Relaxed structures from a DFT study of these cases:
- an O vacancy with added 2 F near the interface of amorphous Al2O3 on bixbyite In2O3(001)
- an O vacancy near the interface of amorphous Al2O3 on bixbyite In2O3(001)

They can include metastable forms and reference structures, such as a clean host or a free molecule. Learned potentials proposed many of the starting structures, and made any amorphous part.

A periodic cell (Al44F2In48O137, charge +4), relaxed in r2SCAN:
231
Lattice="10.1571 0 0 0 10.1571 0 0 0 26.5713" pbc="T T T"
O 6.719 4.164 0.026
O 8.8 6.343 0.008
O 2.211 4.533 0.104
O 3.937 9.352 0.267
In 0.265 4.943 0.977
In 2.644 7.729 0.953
In 0.236 9.816 1.056
In 7.996 2.734 1.163
In 2.774 2.777 1.165
In 5.354 5.426 1.235
In 7.68 7.755 1.225
In 5.26 0.509 1.282
O 9.332 1.245 2.05
O 1.246 6.421 2.097
O 6.344 9.098 2.131
O 4.29 3.982 2.179
O 4.029 6.77 2.304
O 1.747 9.132 2.381
O 3.678 1.31 2.51
O 6.544 1.741 2.55
O 8.841 4.174 2.469
O 6.806 6.316 2.504
O 9.123 8.68 2.487
O 1.425 3.642 2.571
In 7.853 0.138 3.341
In 2.709 5.233 3.292
In 10.016 2.702 3.647
In 4.97 2.651 3.745
In 0.516 7.739 3.654
In 5.545 7.749 3.669
In 2.697 0.103 3.956
In 7.853 5.227 4.049
O 1.343 1.658 4.726
O 4.028 8.688 4.746
O 8.769 1.298 4.847
O 6.495 3.675 4.804
O 9.137 6.811 4.8
O 6.811 9.195 4.848
O 3.697 4.129 4.861
O 1.76 6.337 4.851
O 4.11 1.296 5.203
O 6.365 6.444 5.214
O 1.275 9.099 5.193
O 9.27 4.027 5.273
In 2.614 2.673 6.058
In 0.161 0.48 6.199
In 7.804 2.704 6.241
In 5.276 4.914 6.183
In 0.201 5.589 6.229
In 2.704 7.757 6.197
In 7.781 7.782 6.213
In 5.251 9.982 6.208
O 6.388 1.354 7.203
O 1.437 4.081 7.207
O 4.094 6.338 7.203
O 9.19 9.132 7.182
F 4.245 3.206 7.276
O 1.742 1.298 7.517
O 3.66 9.19 7.523
O 9.158 1.747 7.631
O 6.771 4.135 7.579
O 8.76 6.358 7.556
O 1.332 6.867 7.626
O 6.425 8.742 7.624
In 7.774 0.177 8.406
In 2.642 5.375 8.526
In 0.551 2.728 8.735
In 4.868 7.827 8.753
In 9.962 7.815 8.771
In 5.677 2.738 8.874
In 2.707 0.203 9.071
In 7.805 5.261 9.1
F 4.375 4.401 9.342
O 6.401 6.826 9.841
O 4.061 1.752 9.907
O 9.182 3.683 9.86
O 1.325 8.832 9.881
O 8.716 9.223 9.949
O 6.858 1.288 9.979
O 1.694 4.189 10.001
O 3.544 6.628 9.979
O 1.293 1.412 10.327
O 9.195 6.469 10.347
O 4.112 9.234 10.32
O 6.581 4.091 10.436
In 5.204 5.594 11.186
In 5.219 0.568 11.338
In 2.72 2.735 11.313
In 7.886 2.708 11.319
In 0.161 4.929 11.324
In 7.718 7.802 11.286
In 2.683 7.944 11.348
In 0.136 10.045 11.285
O 4.165 4.068 12.194
O 6.296 9.152 12.246
O 9.239 1.393 12.4
O 1.241 6.487 12.358
O 6.77 6.384 12.623
O 9.098 8.787 12.64
O 6.465 1.82 12.653
O 8.818 4.147 12.68
O 4.032 6.904 12.671
O 1.665 9.269 12.683
O 3.64 1.353 12.843
O 1.404 3.69 12.764
In 7.708 0.153 13.43
In 2.744 5.323 13.39
In 4.936 2.778 13.844
In 0.414 7.788 13.806
In 10.041 2.776 13.944
In 5.482 7.792 13.908
In 7.87 5.325 14.146
In 2.551 0.139 14.291
O 3.866 4.333 14.836
O 8.892 7.041 14.881
O 6.966 8.982 14.884
O 4.133 9.089 14.997
O 1.058 1.454 15.123
O 6.694 3.595 15.07
O 8.675 1.137 15.204
O 5.798 1.252 15.197
O 6.118 6.188 15.263
O 2.11 6.333 15.25
O 9.322 4.193 15.371
O 1.074 8.941 15.463
Al 7.253 2.025 15.781
Al 7.968 8.11 15.986
Al 4.745 0.18 16.096
Al 10.11 0.207 16.123
O 3.335 1.231 16.305
Al 5.989 4.746 16.253
Al 3.04 4.992 16.295
O 1.59 3.917 16.433
Al 1.639 7.373 16.654
Al 1.884 2.13 16.773
Al 0.029 4.79 16.773
O 9.083 9.099 16.957
O 4.595 4.147 17.151
O 0.073 6.544 17.186
O 7.438 4.878 17.376
O 7.001 7.605 17.355
O 7.275 2.095 17.541
O 0.585 1.121 17.563
O 2.852 6.199 17.644
O 5.568 9.923 17.565
O 1.389 8.552 18.017
Al 7.969 3.485 18.437
O 9.745 3.978 18.379
Al 7.49 6.303 18.404
Al 9.798 8.165 18.387
O 2.385 2.839 18.514
Al 4.115 3.245 18.579
Al 5.822 8.354 18.561
Al 6.489 0.843 18.692
O 4.109 8.105 18.981
Al 0.696 0.734 19.301
Al 2.53 8.76 19.328
O 4.977 1.857 19.372
Al 3.517 6.357 19.357
O 6.073 6.588 19.366
Al 1.046 3.6 19.462
O 8.795 6.95 19.455
O 6.793 9.427 19.591
O 9.701 9.545 19.649
O 6.864 3.978 19.708
O 4.165 4.608 19.687
O 2.404 0.298 19.764
O 7.674 1.484 19.991
O 0.249 2.199 20.239
O 2.059 7.286 20.187
O 1.772 4.756 20.589
Al 5.832 5.32 20.605
Al 3.884 1.029 20.75
Al 8.183 9.877 20.659
Al 6.438 2.576 20.856
O 4.26 6.313 21.213
Al 8.406 6.788 21.251
O 3.038 2.448 21.525
Al 3.561 4.248 21.475
Al 1.451 6.286 21.521
Al 9.246 2.301 21.635
O 5.513 1.199 21.686
O 5.364 3.921 21.77
O 7.102 5.753 21.84
O 7.849 8.399 21.8
O 3.677 9.476 21.757
O 7.729 3.036 22.02
O 9.883 6.116 21.998
O 9.07 0.57 22.053
Al 3.906 7.726 22.184
O 0.111 3.384 22.658
O 2.279 7.305 22.788
O 1.425 0.923 22.944
Al 1.824 2.803 22.888
Al 6.773 4.17 23.038
O 2.679 4.523 23.016
Al 2.88 10.138 23.18
Al 6.963 8.315 23.344
Al 10.09 0.055 23.395
Al 5.694 1.136 23.415
Al 9.765 4.961 23.422
O 5.209 7.798 23.472
O 0.008 8.541 23.95
O 6.876 10.014 24.004
O 4.091 0.866 24.106
O 6.226 2.664 24.08
O 8.153 4.723 24.151
O 5.445 5.177 24.303
O 0.765 5.792 24.529
O 7.812 7.293 24.487
Al 1.66 7.636 24.503
O 2.5 9.249 24.609
O 1.749 2.984 24.666
O 9.477 1.036 24.806
Al 2.387 4.784 24.882
Al 4.833 6.805 24.916
O 4.533 4.369 25.192
O 3.127 6.67 25.298
Al 7.89 0.408 25.376
Al 9.353 7.773 25.399
Al 7.446 5.687 25.498
Al 0.512 2.167 25.583
Al 3.241 0.385 25.719
Al 5.667 2.901 25.722
O 6.003 6.757 26.278
O 0.851 8.021 26.284
O 8.537 9.184 26.324
O 6.871 1.434 26.375
O 4.292 1.923 26.438
O 1.629 1.074 26.537
O 9.681 3.247 26.518

A periodic cell (Al44F2In48O137), relaxed in r2SCAN:
231
Lattice="10.1571 0 0 0 10.1571 0 0 0 26.5713" pbc="T T T"
O 6.482 4.019 0.11
O 1.952 4.511 0.238
O 3.872 9.459 0.326
In 2.67 7.75 0.916
In 0.076 4.954 1.05
In 0.199 9.814 1.041
In 7.862 2.681 1.092
In 7.589 7.743 1.121
In 5.279 0.563 1.224
In 2.692 2.783 1.211
In 5.336 5.421 1.237
O 9.292 1.223 2.065
O 1.183 6.424 2.12
O 6.299 9.088 2.115
O 4.192 4.022 2.214
O 3.996 6.782 2.31
O 1.708 9.139 2.378
O 3.647 1.325 2.507
O 8.726 4.125 2.465
O 6.785 6.325 2.509
O 9.061 8.645 2.453
O 6.494 1.732 2.603
O 1.359 3.623 2.668
In 7.81 0.107 3.309
In 2.644 5.241 3.286
In 9.935 2.661 3.639
In 0.465 7.744 3.634
In 5.516 7.752 3.648
In 4.912 2.659 3.739
In 2.666 0.1 3.938
In 7.798 5.22 4.047
O 1.291 1.634 4.737
O 3.996 8.683 4.743
O 6.442 3.672 4.812
O 9.097 6.798 4.798
O 6.776 9.182 4.843
O 8.712 1.268 4.851
O 3.647 4.133 4.882
O 1.717 6.337 4.863
O 4.064 1.286 5.201
O 6.318 6.437 5.216
O 1.24 9.087 5.186
O 9.219 4.016 5.27
In 2.568 2.664 6.053
In 0.125 0.467 6.2
In 7.759 2.686 6.239
In 5.234 4.903 6.194
In 0.162 5.579 6.224
In 2.67 7.753 6.194
In 7.742 7.768 6.212
In 5.218 9.975 6.204
O 6.353 1.343 7.198
O 1.398 4.074 7.204
O 4.054 6.336 7.198
O 9.16 9.112 7.168
F 4.217 3.165 7.266
O 1.714 1.285 7.522
O 8.726 6.341 7.548
O 3.627 9.181 7.521
O 9.129 1.733 7.621
O 6.744 4.127 7.572
O 1.297 6.858 7.625
O 6.388 8.735 7.61
In 7.744 0.163 8.402
In 2.609 5.374 8.538
In 0.527 2.713 8.746
In 4.841 7.819 8.766
In 9.933 7.807 8.776
In 5.653 2.732 8.884
In 2.688 0.195 9.083
In 7.787 5.242 9.112
F 4.371 4.417 9.29
O 9.165 3.664 9.85
O 6.389 6.82 9.82
O 4.037 1.751 9.9
O 1.308 8.816 9.879
O 8.7 9.215 9.934
O 6.836 1.278 9.973
O 1.687 4.166 9.996
O 3.52 6.612 9.983
O 1.274 1.395 10.333
O 9.194 6.453 10.332
O 4.095 9.231 10.316
O 6.556 4.074 10.426
In 5.21 5.586 11.197
In 5.207 0.559 11.345
In 2.713 2.721 11.32
In 7.868 2.701 11.321
In 0.148 4.907 11.32
In 7.704 7.789 11.287
In 0.114 10.026 11.292
In 2.678 7.928 11.356
O 4.159 4.05 12.179
O 6.283 9.14 12.238
O 9.22 1.379 12.405
O 1.228 6.465 12.361
O 6.785 6.361 12.596
O 9.088 8.781 12.631
O 6.452 1.815 12.655
O 8.806 4.135 12.668
O 4.03 6.891 12.676
O 1.657 9.25 12.681
O 3.637 1.327 12.839
O 1.392 3.667 12.753
In 7.679 0.131 13.444
In 2.748 5.3 13.381
In 0.383 7.763 13.808
In 4.94 2.759 13.856
In 10.032 2.761 13.941
In 5.518 7.743 13.919
In 7.868 5.324 14.143
In 2.575 0.095 14.296
O 3.829 4.266 14.816
O 8.911 6.996 14.881
O 6.969 8.969 14.897
O 4.161 9.049 14.995
O 1.073 1.426 15.098
O 6.727 3.581 15.084
O 8.688 1.126 15.211
O 5.804 1.255 15.215
O 6.112 6.16 15.263
O 2.144 6.297 15.253
O 9.341 4.176 15.357
O 1.109 8.914 15.452
Al 7.262 2.01 15.786
Al 7.991 8.081 15.959
Al 4.789 0.136 16.089
Al 10.136 0.181 16.101
O 3.35 1.163 16.28
Al 6.033 4.746 16.255
Al 3.063 4.942 16.283
O 1.61 3.878 16.428
Al 1.923 2.094 16.738
Al 0.064 4.785 16.735
Al 1.686 7.324 16.662
O 9.136 9.065 16.933
O 4.64 4.094 17.122
O 0.129 6.517 17.209
O 7.467 4.876 17.395
O 7.062 7.605 17.369
O 0.63 1.083 17.539
O 7.314 2.061 17.556
O 2.874 6.136 17.64
O 5.584 9.894 17.586
O 1.47 8.517 18.026
O 9.773 3.944 18.332
Al 8.007 3.474 18.413
Al 7.584 6.316 18.405
Al 9.872 8.124 18.359
O 2.457 2.774 18.478
Al 4.178 3.2 18.556
Al 5.858 8.3 18.578
Al 6.524 0.811 18.711
O 4.149 8.011 18.994
Al 0.757 0.694 19.272
O 5.022 1.815 19.38
Al 1.099 3.576 19.367
Al 3.408 6.242 19.387
O 6.197 6.585 19.4
Al 2.596 8.714 19.36
O 8.898 6.943 19.45
O 6.821 9.404 19.604
O 9.746 9.521 19.616
O 6.934 3.903 19.72
O 4.287 4.566 19.654
O 2.459 0.266 19.769
O 7.728 1.441 20.038
O 0.303 2.178 20.172
O 1.887 4.834 20.309
O 2.108 7.3 20.283
Al 5.941 5.301 20.594
Al 8.239 9.823 20.659
Al 3.935 1.01 20.765
Al 6.485 2.556 20.906
O 4.292 6.263 21.213
Al 8.564 6.772 21.25
Al 3.673 4.239 21.416
O 3.101 2.468 21.513
Al 9.257 2.257 21.552
Al 1.658 6.158 21.631
O 5.538 1.21 21.727
O 7.305 5.668 21.736
O 5.44 3.934 21.782
O 7.898 8.359 21.796
O 3.739 9.486 21.766
O 9.164 0.528 22.017
O 10.049 6.107 21.996
O 7.754 2.939 22.101
Al 3.989 7.715 22.192
O 0.147 3.378 22.501
O 2.513 4.666 22.738
Al 1.827 2.844 22.812
O 2.393 7.346 22.849
O 1.488 0.962 22.933
Al 6.929 4.224 23.075
Al 2.931 10.146 23.19
Al 6.942 8.279 23.333
Al 0.003 0.066 23.391
Al 9.945 4.942 23.392
Al 5.731 1.175 23.469
O 5.217 7.731 23.488
O 0.103 8.559 23.94
O 6.899 10.007 23.97
O 4.109 0.907 24.113
O 6.161 2.719 24.156
O 8.424 4.654 24.164
O 6.114 5.379 24.161
O 7.944 7.356 24.428
Al 1.748 7.698 24.524
O 1.661 3.124 24.596
O 0.841 5.865 24.553
O 2.484 9.347 24.645
O 9.49 1.04 24.776
Al 4.828 6.356 24.878
Al 2.327 4.851 25.11
O 4.111 4.585 25.317
Al 7.482 5.777 25.253
Al 7.923 0.337 25.362
O 3.131 6.809 25.428
Al 9.445 7.752 25.377
Al 0.466 2.236 25.564
Al 5.267 3.265 25.563
Al 3.226 0.465 25.735
O 6.019 6.729 26.279
O 0.871 8.059 26.309
O 8.606 9.13 26.293
O 4.218 2.002 26.415
O 1.588 1.157 26.52
O 6.939 1.158 26.502
O 9.587 3.213 26.548
O 8.785 6.324 26.534

A periodic cell (Al44F2In48O137), relaxed in r2SCAN:
231
Lattice="10.1571 0 0 0 10.1571 0 0 0 26.5713" pbc="T T T"
O 6.465 4.009 0.129
O 1.952 4.507 0.254
O 3.864 9.471 0.347
In 2.656 7.761 0.935
In 0.071 4.962 1.05
In 7.861 2.683 1.105
In 7.584 7.753 1.104
In 0.193 9.826 1.051
In 5.275 0.579 1.242
In 2.695 2.787 1.238
In 5.325 5.423 1.236
O 9.289 1.23 2.08
O 1.178 6.428 2.121
O 6.298 9.1 2.108
O 4.184 4.036 2.256
O 3.985 6.785 2.311
O 9.05 8.651 2.445
O 1.694 9.153 2.393
O 3.651 1.336 2.55
O 8.735 4.127 2.455
O 6.792 6.33 2.454
O 6.489 1.736 2.627
O 1.368 3.622 2.692
In 7.801 0.097 3.325
In 2.643 5.24 3.317
In 0.432 7.74 3.632
In 5.494 7.775 3.618
In 9.942 2.662 3.655
In 4.909 2.671 3.78
In 2.641 0.127 3.964
In 7.781 5.229 4.011
O 3.973 8.72 4.732
O 1.295 1.655 4.789
O 6.438 3.69 4.818
O 1.68 6.335 4.847
O 9.056 6.804 4.804
O 8.719 1.247 4.856
O 6.759 9.173 4.858
O 3.66 4.117 4.969
O 6.275 6.442 5.085
O 9.195 4.009 5.24
O 1.214 9.09 5.182
O 4.056 1.333 5.29
In 2.583 2.684 6.134
In 0.117 0.449 6.215
In 7.758 2.655 6.208
In 5.275 4.971 6.228
In 0.129 5.575 6.2
In 2.628 7.764 6.182
In 5.203 9.956 6.207
In 7.663 7.707 6.268
O 3.871 6.299 7.116
O 6.311 1.338 7.179
O 1.294 4.045 7.198
O 9.143 9.084 7.174
O 3.631 9.137 7.534
O 1.725 1.278 7.556
O 9.121 1.701 7.628
O 6.756 3.954 7.568
F 6.267 6.343 7.641
O 8.794 6.307 7.559
O 1.269 6.869 7.626
F 3.981 3.584 7.749
O 6.389 8.84 7.654
In 7.76 0.15 8.413
In 2.535 5.353 8.466
In 4.899 7.732 8.726
In 5.666 2.627 8.831
In 0.484 2.69 8.761
In 9.917 7.79 8.782
In 2.692 0.145 9.084
In 7.683 5.296 9.059
O 4.041 1.752 9.897
O 9.103 3.671 9.853
O 3.634 6.392 9.947
O 1.331 8.758 9.891
O 6.837 1.251 9.991
O 1.702 4.133 9.97
O 6.388 6.912 10.033
O 8.737 9.224 9.963
O 1.275 1.365 10.34
O 6.364 4.087 10.308
O 9.162 6.439 10.339
O 4.095 9.168 10.309
In 5.194 0.522 11.347
In 2.69 2.689 11.333
In 7.802 2.734 11.298
In 0.113 4.89 11.295
In 5.26 5.63 11.332
In 2.699 7.841 11.301
In 0.132 10.007 11.315
In 7.744 7.81 11.355
O 4.135 4.045 12.165
O 1.229 6.438 12.328
O 6.279 9.155 12.29
O 9.189 1.383 12.387
O 6.423 1.842 12.641
O 1.355 3.653 12.732
O 8.757 4.133 12.658
O 6.808 6.372 12.691
O 4.022 6.888 12.7
O 9.11 8.794 12.681
O 1.692 9.198 12.67
O 3.627 1.313 12.836
In 2.719 5.277 13.373
In 7.671 0.154 13.459
In 0.415 7.739 13.814
In 10.001 2.74 13.925
In 4.924 2.752 13.863
In 5.518 7.752 13.967
In 7.878 5.317 14.192
In 2.571 0.073 14.289
O 3.804 4.253 14.805
O 8.93 6.995 14.897
O 6.984 8.978 14.919
O 4.158 9.048 15.017
O 1.074 1.422 15.087
O 6.718 3.586 15.103
O 8.689 1.143 15.215
O 5.81 1.249 15.205
O 2.123 6.298 15.24
O 6.086 6.164 15.307
O 9.35 4.17 15.354
O 1.117 8.913 15.456
Al 7.257 2.014 15.796
Al 8.014 8.089 15.969
Al 4.789 0.144 16.096
Al 10.146 0.185 16.101
O 3.357 1.178 16.272
Al 6.033 4.747 16.285
Al 3.061 4.942 16.279
O 1.609 3.881 16.43
Al 1.925 2.099 16.733
Al 0.066 4.786 16.738
Al 1.685 7.327 16.665
O 9.152 9.076 16.94
O 4.628 4.087 17.119
O 0.131 6.517 17.218
O 7.477 4.877 17.406
O 7.086 7.614 17.38
O 0.638 1.089 17.537
O 7.309 2.064 17.562
O 2.877 6.143 17.629
O 5.585 9.898 17.59
O 1.476 8.519 18.029
O 9.774 3.942 18.331
Al 8.011 3.471 18.425
Al 7.599 6.321 18.414
Al 9.879 8.131 18.369
O 2.456 2.775 18.478
Al 4.174 3.199 18.56
Al 5.865 8.3 18.582
Al 6.522 0.814 18.719
O 4.154 8.009 18.991
Al 0.764 0.702 19.273
O 5.021 1.817 19.383
Al 1.101 3.581 19.367
Al 3.398 6.24 19.386
O 6.205 6.588 19.399
Al 2.604 8.719 19.362
O 8.909 6.949 19.461
O 6.823 9.408 19.609
O 9.751 9.53 19.619
O 6.935 3.907 19.725
O 4.29 4.569 19.652
O 2.465 0.271 19.769
O 7.729 1.448 20.04
O 0.306 2.184 20.174
O 1.889 4.853 20.289
O 2.113 7.311 20.289
Al 5.945 5.308 20.597
Al 8.243 9.829 20.662
Al 3.937 1.015 20.772
Al 6.488 2.562 20.913
O 4.296 6.266 21.213
Al 8.57 6.779 21.26
Al 3.681 4.245 21.416
O 3.103 2.475 21.512
Al 9.262 2.263 21.559
Al 1.663 6.162 21.635
O 5.54 1.217 21.732
O 7.31 5.674 21.736
O 5.444 3.94 21.784
O 7.901 8.367 21.797
O 3.741 9.495 21.771
O 9.17 0.534 22.019
O 10.055 6.112 22.003
O 7.757 2.942 22.106
Al 3.991 7.721 22.191
O 0.151 3.384 22.503
O 2.511 4.673 22.72
Al 1.832 2.853 22.816
O 1.494 0.97 22.939
O 2.398 7.351 22.854
Al 6.933 4.23 23.079
Al 2.937 10.153 23.199
Al 6.941 8.293 23.333
Al 0.008 0.075 23.396
Al 9.952 4.947 23.399
Al 5.731 1.184 23.475
O 5.219 7.74 23.486
O 0.111 8.567 23.939
O 6.901 10.019 23.972
O 4.111 0.919 24.124
O 6.162 2.727 24.162
O 8.427 4.665 24.163
O 6.116 5.386 24.157
O 7.948 7.372 24.421
Al 1.754 7.703 24.53
O 1.663 3.138 24.598
O 0.849 5.869 24.558
O 2.493 9.351 24.653
O 9.494 1.051 24.777
Al 4.828 6.36 24.879
Al 2.329 4.862 25.133
Al 7.485 5.796 25.244
O 4.112 4.586 25.319
Al 7.924 0.352 25.365
O 3.132 6.809 25.434
Al 9.449 7.764 25.377
Al 0.47 2.247 25.57
Al 5.265 3.263 25.573
Al 3.223 0.47 25.749
O 6.017 6.733 26.27
O 0.872 8.07 26.31
O 8.608 9.143 26.289
O 4.213 2.008 26.434
O 1.588 1.166 26.528
O 6.936 1.165 26.509
O 9.584 3.219 26.548
O 8.79 6.335 26.52

A periodic cell (Al44F2In48O137, charge +1, net moment 1 μB), relaxed in r2SCAN:
231
Lattice="10.1571 0 0 0 10.1571 0 0 0 26.5713" pbc="T T T"
O 6.674 4.103 0.054
O 2.104 4.524 0.154
O 3.89 9.339 0.305
In 2.625 7.7 0.942
In 0.167 4.934 0.994
In 7.931 2.693 1.149
In 0.199 9.778 1.056
In 2.734 2.753 1.179
In 5.296 5.391 1.172
In 7.613 7.703 1.169
In 5.255 0.491 1.273
O 9.299 1.207 2.058
O 1.196 6.395 2.106
O 6.319 9.065 2.125
O 4.245 3.962 2.19
O 3.989 6.737 2.292
O 1.711 9.104 2.385
O 3.651 1.286 2.514
O 8.792 4.138 2.47
O 6.757 6.276 2.492
O 9.077 8.625 2.464
O 6.512 1.709 2.58
O 1.386 3.61 2.594
In 7.827 0.096 3.335
In 2.671 5.208 3.29
In 9.974 2.668 3.649
In 4.936 2.633 3.749
In 0.48 7.718 3.653
In 5.52 7.714 3.655
In 2.672 0.08 3.955
In 7.811 5.207 4.043
O 1.316 1.638 4.731
O 4.005 8.661 4.732
O 8.739 1.268 4.845
O 6.463 3.656 4.808
O 9.104 6.786 4.796
O 6.784 9.163 4.84
O 3.666 4.113 4.868
O 1.731 6.32 4.851
O 4.079 1.27 5.202
O 6.336 6.422 5.213
O 1.251 9.08 5.19
O 9.242 4.009 5.267
In 2.588 2.656 6.068
In 0.142 0.466 6.211
In 7.779 2.685 6.248
In 5.252 4.895 6.201
In 0.174 5.571 6.237
In 2.686 7.742 6.201
In 7.755 7.761 6.221
In 5.235 9.967 6.212
O 6.371 1.341 7.194
O 1.42 4.073 7.208
O 4.068 6.33 7.194
O 9.171 9.111 7.166
F 4.245 3.163 7.259
O 1.728 1.285 7.522
O 3.64 9.181 7.518
O 9.149 1.736 7.623
O 6.764 4.128 7.574
O 8.742 6.34 7.55
O 1.31 6.857 7.623
O 6.403 8.731 7.61
In 7.756 0.167 8.408
In 2.624 5.38 8.55
In 0.538 2.721 8.755
In 4.854 7.825 8.773
In 9.948 7.814 8.781
In 5.67 2.742 8.893
In 2.704 0.204 9.088
In 7.799 5.253 9.121
F 4.386 4.424 9.286
O 6.404 6.832 9.825
O 4.047 1.768 9.907
O 9.179 3.679 9.857
O 1.322 8.829 9.878
O 8.715 9.225 9.936
O 6.854 1.292 9.972
O 1.696 4.179 10.006
O 3.535 6.622 9.99
O 1.287 1.409 10.335
O 9.207 6.467 10.335
O 4.109 9.244 10.316
O 6.565 4.089 10.435
In 5.227 5.608 11.209
In 5.218 0.577 11.344
In 2.719 2.74 11.328
In 7.886 2.722 11.327
In 0.164 4.928 11.332
In 7.717 7.804 11.294
In 0.123 10.042 11.293
In 2.687 7.946 11.359
O 4.16 4.081 12.193
O 6.293 9.161 12.235
O 9.24 1.403 12.41
O 1.241 6.49 12.367
O 6.462 1.837 12.645
O 6.796 6.382 12.606
O 9.097 8.8 12.638
O 8.824 4.16 12.686
O 4.037 6.923 12.685
O 1.665 9.275 12.681
O 1.416 3.696 12.782
O 3.64 1.365 12.85
In 7.693 0.162 13.436
In 2.761 5.335 13.402
In 4.956 2.808 13.834
In 0.393 7.786 13.815
In 5.516 7.786 13.92
In 10.038 2.795 13.958
In 7.888 5.357 14.162
In 2.557 0.141 14.292
O 3.942 4.393 14.851
O 8.93 7.022 14.909
O 6.965 9.014 14.886
O 4.152 9.118 15.003
O 1.075 1.471 15.128
O 6.736 3.629 15.058
O 8.687 1.161 15.211
O 5.799 1.329 15.2
O 6.148 6.23 15.281
O 2.112 6.33 15.26
O 9.359 4.199 15.401
O 1.105 8.957 15.453
Al 7.269 2.062 15.781
Al 7.968 8.107 15.943
Al 4.769 0.233 16.069
Al 10.123 0.217 16.113
Al 5.97 4.77 16.204
O 3.343 1.241 16.336
Al 3.09 5.015 16.304
O 1.648 3.942 16.465
Al 1.705 7.393 16.659
Al 1.899 2.147 16.779
Al 0.087 4.825 16.772
O 9.109 9.089 16.926
O 4.63 4.128 17.174
O 0.176 6.553 17.266
O 7.429 4.909 17.366
O 7.018 7.67 17.364
O 5.625 10.015 17.532
O 0.59 1.134 17.561
O 7.328 2.126 17.554
O 3.032 6.285 17.603
O 1.421 8.597 18.002
Al 9.824 8.131 18.333
Al 7.998 3.547 18.409
O 9.776 4.005 18.389
Al 7.419 6.331 18.378
O 2.4 2.826 18.548
Al 5.846 8.467 18.478
Al 4.126 3.241 18.593
Al 6.53 0.894 18.699
O 4.171 8.246 18.977
O 5.91 6.511 19.245
Al 0.707 0.72 19.287
Al 3.792 6.431 19.292
Al 2.554 8.769 19.308
O 5 1.857 19.393
O 8.732 6.957 19.431
Al 1.065 3.594 19.482
O 6.81 9.449 19.578
O 9.715 9.518 19.634
O 6.899 3.958 19.717
O 4.172 4.591 19.719
O 2.405 0.295 19.786
O 7.697 1.475 20.038
O 2.17 7.261 20.128
O 0.25 2.183 20.226
Al 5.862 5.29 20.606
O 1.781 4.713 20.66
Al 8.205 9.873 20.651
Al 3.904 1.016 20.759
Al 6.464 2.576 20.895
O 4.352 6.346 21.212
Al 8.451 6.808 21.23
Al 1.497 6.313 21.44
O 3.062 2.424 21.541
Al 3.582 4.223 21.489
Al 9.26 2.291 21.631
O 5.527 1.202 21.717
O 5.399 3.927 21.785
O 7.172 5.75 21.756
O 7.855 8.406 21.79
O 3.697 9.484 21.764
O 9.108 0.554 22.049
O 9.941 6.148 21.956
O 7.744 3.012 22.077
Al 3.944 7.733 22.181
O 0.166 3.377 22.619
O 2.308 7.292 22.745
Al 1.863 2.789 22.916
O 1.443 0.915 22.969
Al 6.816 4.216 23.076
O 2.794 4.453 23.085
Al 2.895 10.126 23.189
Al 6.952 8.32 23.334
Al 10.107 0.041 23.402
Al 9.86 4.964 23.378
Al 5.691 1.155 23.45
O 5.204 7.82 23.485
O 0.042 8.525 23.939
O 6.88 10.021 23.996
O 4.085 0.86 24.128
O 6.156 2.697 24.128
O 8.3 4.695 24.129
O 5.897 5.332 24.249
O 0.833 5.797 24.497
O 7.85 7.317 24.45
Al 1.696 7.594 24.474
O 2.504 9.227 24.607
O 1.718 2.977 24.694
O 9.466 1.015 24.805
Al 2.444 4.759 24.938
Al 4.89 6.659 24.866
O 3.16 6.665 25.267
Al 7.884 0.372 25.388
Al 7.409 5.687 25.36
Al 9.376 7.742 25.382
Al 0.483 2.15 25.597
O 4.268 4.387 25.59
Al 3.22 0.357 25.736
Al 5.495 3.016 25.715
O 6.008 6.79 26.302
O 0.859 7.986 26.276
O 8.556 9.145 26.313
O 6.86 1.329 26.422
O 1.595 1.045 26.544
O 4.252 1.874 26.459
O 8.778 6.307 26.533
O 9.649 3.199 26.553
